Relaxed structures from a DFT study of interstitial H in amorphous In-Ga-Zn oxide (In:Ga:Zn = 2:3:1)

They can include metastable forms and reference structures, such as a clean host or a free molecule. Learned potentials proposed many of the starting structures, and made any amorphous part.

A periodic cell (Ga36HIn24O102Zn12, charge -1), relaxed in r2SCAN:
175
Lattice="13.1329 0 0 0 13.1329 0 0 0 13.1329" pbc="T T T"
In 2.351 3.413 0.102
O 9.521 3.72 0.27
O 3.817 1.968 0.357
O 12.51 9.026 0.437
Ga 9.93 1.887 0.478
Ga 5.047 9.571 0.455
Ga 3.947 12.504 0.485
O 0.396 0.02 0.625
In 7.426 3.702 0.594
In 7.472 7.224 0.619
O 10.302 11.507 0.602
O 11.555 5.487 0.698
Ga 12.782 1.653 0.821
Ga 7.072 0.019 0.888
Zn 3.049 6.976 0.876
O 3.629 5.121 0.957
In 8.31 10.321 0.988
O 8.202 1.497 1.206
In 12.628 7.191 1.246
O 2.115 10.704 1.221
O 6.571 8.987 1.331
O 4.958 11.214 1.29
O 0.711 2.992 1.45
O 11.155 0.981 1.641
O 3.838 8.587 1.597
Ga 9.984 4.922 1.697
O 9.109 6.624 1.841
O 5.786 3.201 1.874
O 3.277 0.098 2.04
Ga 4.395 1.672 2.094
Ga 11.069 12.236 2.102
O 0.913 5.983 2.166
O 6.103 6.421 2.172
O 7.568 11.865 2.159
In 1.325 12.369 2.346
O 5.94 0.673 2.481
O 8.249 4.209 2.567
Zn 12.995 4.356 2.646
Ga 2.807 9.826 2.727
O 9.327 9.757 2.712
O 12.533 11.235 2.697
In 4.601 4.738 2.799
Zn 5.206 8.011 2.984
O 11.094 4.403 3.077
Zn 9.883 7.985 3.13
O 11.84 7.963 3.144
O 1.358 8.659 3.131
In 7.273 2.264 3.222
O 3.512 2.809 3.247
In 5.666 11.745 3.22
Ga 1.696 6.866 3.573
Ga 12.838 9.58 3.561
O 9.951 12.36 3.579
In 7.559 5.949 3.675
O 3.479 6.401 3.7
O 1 0.73 3.842
O 4.357 10.071 3.806
Ga 8.774 10.893 4.037
O 1.963 11.11 3.968
Ga 1.921 2.325 4.051
O 0.958 3.84 4.184
O 8.925 2.024 4.377
O 5.856 4.917 4.446
Ga 10.137 0.715 4.627
O 8.731 7.446 4.622
O 6.975 10.704 4.559
O 4.565 12.617 4.825
In 10.269 3.753 4.863
O 5.719 7.823 4.851
O 11.474 2.019 4.977
O 6.147 2.35 5.059
O 0.796 6.555 5.12
Zn 12.142 7.372 5.192
Ga 3.351 11.268 5.218
H 12.837 11.948 5.221
O 8.411 4.702 5.423
O 12.371 9.387 5.361
Ga 5.874 9.527 5.528
Ga 0.914 13.021 5.507
In 4.533 6.174 5.647
O 9.599 10.403 5.631
In 4.533 1.309 5.723
Ga 1.209 4.854 5.685
O 2.531 1.816 5.769
O 11.239 5.743 5.832
Ga 6.785 3.85 5.981
Zn 9.368 6.285 6.115
In 11.433 11.161 6.238
Zn 8.643 8.893 6.256
O 10.488 13.09 6.288
O 2.921 4.825 6.356
O 4.308 10.154 6.413
O 2.204 12.117 6.509
Ga 11.401 1.594 6.803
O 0.078 0.857 6.862
O 0.333 3.864 6.991
O 5.797 5.067 6.955
O 6.919 9.296 7.074
O 10.493 3.381 7.166
O 3.669 7.236 7.239
Zn 1.452 2.344 7.278
O 7.526 2.639 7.435
O 9.5 7.669 7.417
Ga 3.685 8.98 7.642
In 11.97 5.041 7.738
O 4.798 1.173 7.784
O 0.548 6.427 7.975
O 1.92 9.32 8.048
Zn 1.425 11.163 8.023
O 12.567 11.516 8.222
Ga 8.99 3.443 8.256
In 2.611 5.685 8.267
O 8.357 5.143 8.53
O 11.352 1.234 8.591
Ga 6.284 1.879 8.626
Ga 12.922 0.244 8.732
Ga 0.861 8.037 8.777
In 6.304 5.524 8.862
Ga 6.647 9.042 8.858
O 1.398 1.416 9.022
Ga 9.056 6.812 8.959
O 4.793 9.03 9.148
In 3.44 0.368 9.196
O 10.854 5.954 9.171
O 5.879 3.515 9.427
O 2.449 3.869 9.374
O 7.214 7.36 9.38
O 12.518 8.765 9.566
O 4.384 5.795 9.708
O 2.069 11.98 9.692
O 4.736 11.92 9.812
O 7.062 0.695 9.888
O 9.278 2.795 9.968
O 2.011 7.06 10.024
O 7.554 10.176 10.04
Zn 12.181 10.718 10.032
Ga 4.17 3.744 10.082
O 12.508 3.534 10.2
Ga 11.49 7.361 10.162
Ga 1.139 2.876 10.279
O 9.75 7.906 10.351
O 4.159 1.808 10.493
In 11.166 1.871 10.546
O 12.457 0.142 10.576
In 3.961 7.834 10.634
Ga 3.497 10.979 10.835
Ga 8.063 1.812 10.943
Ga 8.954 9.41 11.003
In 6.393 11.802 11.014
O 10.367 10.669 11.06
O 2.606 9.417 11.153
O 12.452 6.516 11.446
Ga 1.16 6.454 11.537
O 0.045 10.95 11.724
In 1.018 12.928 11.729
O 1.407 1.967 11.846
O 9.549 1.024 11.877
O 4.297 3.952 11.902
O 5.089 10.173 11.857
O 1.211 4.689 12.012
Zn 9.66 12.244 11.984
Ga 5.045 1.911 12.101
O 6.82 2.541 12.074
In 12.178 4.468 12.141
O 2.95 12.238 12.139
O 4.557 7.195 12.472
O 11.674 2.436 12.647
O 7.803 11.918 12.562
Ga 4.976 5.428 12.72
O 8.586 8.81 12.701
O 5.568 0.157 12.772
O 6.822 5.483 12.751
In 1.282 9.613 12.789
Zn 11.554 10.4 12.773
O 1.505 7.481 13.005

A periodic cell (Ga36HIn24O102Zn12, charge -1), relaxed in HSE06:
175
Lattice="13.1329 0 0 0 13.1329 0 0 0 13.1329" pbc="T T T"
In 2.349 3.406 0.101
O 9.517 3.71 0.289
O 3.838 2.005 0.355
O 12.505 8.99 0.395
Ga 9.919 1.879 0.477
Ga 5.048 9.591 0.471
Ga 3.955 12.521 0.474
O 0.398 0.037 0.631
In 7.432 3.705 0.6
In 7.484 7.231 0.634
O 10.299 11.496 0.608
O 11.56 5.491 0.696
Ga 12.763 1.656 0.829
Zn 3.071 6.989 0.838
Ga 7.063 0.026 0.889
O 3.648 5.129 0.957
In 8.302 10.325 0.985
O 8.194 1.494 1.204
O 2.082 10.693 1.217
In 12.613 7.193 1.264
O 6.582 8.996 1.291
O 4.924 11.224 1.312
O 0.688 3.009 1.418
O 11.143 0.969 1.635
O 3.845 8.595 1.599
Ga 9.994 4.919 1.695
O 9.119 6.615 1.829
O 5.802 3.212 1.882
O 3.261 0.124 2.008
Ga 4.395 1.682 2.087
O 7.539 11.861 2.14
Ga 11.052 12.232 2.11
O 0.89 6.003 2.188
O 6.119 6.442 2.187
In 1.329 12.38 2.335
O 5.93 0.683 2.492
O 8.252 4.205 2.574
Zn 13.006 4.351 2.663
Ga 2.799 9.839 2.716
O 9.295 9.758 2.714
O 12.524 11.244 2.693
In 4.605 4.741 2.798
Zn 5.159 7.974 3.013
O 11.09 4.387 3.08
Zn 9.869 7.988 3.12
O 11.835 7.993 3.145
In 7.257 2.268 3.225
O 3.506 2.83 3.213
O 1.363 8.673 3.153
In 5.661 11.751 3.223
Ga 1.707 6.88 3.573
Ga 12.846 9.602 3.57
O 9.93 12.352 3.586
In 7.561 5.93 3.667
O 3.488 6.411 3.697
O 4.333 10.097 3.808
O 1.033 0.731 3.854
O 1.948 11.128 3.95
Ga 1.959 2.321 4.075
Ga 8.767 10.88 4.051
O 0.973 3.824 4.194
O 8.9 2.002 4.372
O 5.85 4.933 4.442
Ga 10.103 0.694 4.649
O 8.711 7.431 4.602
O 6.966 10.719 4.565
In 10.245 3.723 4.843
O 4.563 12.619 4.825
O 5.683 7.851 4.877
O 11.436 1.997 4.979
O 6.136 2.366 5.064
O 0.812 6.551 5.116
Zn 12.17 7.384 5.179
Ga 3.341 11.271 5.201
H 12.777 11.95 5.173
O 8.419 4.686 5.418
O 12.372 9.412 5.365
Ga 5.862 9.55 5.543
Ga 0.874 12.986 5.485
O 9.6 10.396 5.64
Ga 1.231 4.853 5.679
In 4.541 6.181 5.657
In 4.566 1.284 5.754
O 2.595 1.859 5.779
O 11.249 5.759 5.813
Ga 6.794 3.851 5.986
Zn 9.383 6.29 6.077
Zn 8.629 8.902 6.284
In 11.423 11.159 6.256
O 10.476 13.079 6.304
O 2.934 4.847 6.358
O 4.289 10.16 6.414
O 2.172 12.101 6.475
O 0.075 0.85 6.842
Ga 11.394 1.586 6.805
O 5.832 5.094 6.943
O 0.351 3.878 6.99
O 6.908 9.328 7.088
O 10.496 3.381 7.156
O 3.663 7.237 7.241
Zn 1.447 2.33 7.253
O 7.531 2.643 7.441
O 9.468 7.647 7.408
Ga 3.682 8.978 7.641
In 11.978 5.06 7.69
O 4.821 1.137 7.801
O 0.562 6.428 7.97
Zn 1.44 11.163 8.02
O 1.921 9.315 8.059
O 12.573 11.52 8.222
Ga 9.002 3.439 8.26
In 2.608 5.684 8.264
O 11.375 1.244 8.592
Ga 6.297 1.875 8.632
O 8.353 5.12 8.586
Ga 12.934 0.248 8.729
Ga 0.863 8.032 8.779
In 6.301 5.515 8.858
Ga 6.64 9.032 8.864
O 1.411 1.41 9.002
Ga 9.051 6.795 8.953
O 10.867 5.957 9.123
In 3.464 0.367 9.224
O 4.787 9.017 9.151
O 5.858 3.514 9.4
O 2.446 3.879 9.386
O 7.207 7.348 9.36
O 12.515 8.743 9.568
O 4.38 5.795 9.687
O 2.097 11.984 9.679
O 4.749 11.921 9.837
O 7.073 0.703 9.893
O 9.296 2.769 9.961
O 2.002 7.058 10.031
Zn 12.181 10.7 10.032
Ga 4.166 3.753 10.08
O 7.554 10.15 10.055
O 12.525 3.511 10.24
Ga 11.489 7.334 10.153
Ga 1.148 2.853 10.266
O 9.749 7.882 10.345
O 4.166 1.816 10.498
In 11.179 1.871 10.548
O 12.483 0.16 10.573
In 3.941 7.823 10.62
Ga 3.499 10.984 10.849
Ga 8.079 1.807 10.948
Ga 8.964 9.387 11.008
In 6.401 11.775 11.016
O 10.365 10.658 11.057
O 2.618 9.419 11.167
O 12.451 6.478 11.423
Ga 1.151 6.453 11.543
O 0.045 10.954 11.726
In 1.014 12.932 11.745
O 1.431 1.964 11.836
O 9.559 1.016 11.878
O 4.322 3.961 11.892
O 5.084 10.205 11.881
O 1.225 4.701 12.045
Zn 9.652 12.232 11.989
Ga 5.059 1.932 12.099
O 6.838 2.55 12.073
O 2.94 12.243 12.143
In 12.216 4.449 12.169
O 4.55 7.183 12.441
O 7.794 11.922 12.557
O 11.664 2.435 12.653
Ga 4.987 5.429 12.721
O 8.608 8.811 12.711
O 5.566 0.175 12.788
O 6.826 5.492 12.786
In 1.272 9.607 12.78
Zn 11.549 10.389 12.776
O 1.507 7.485 13
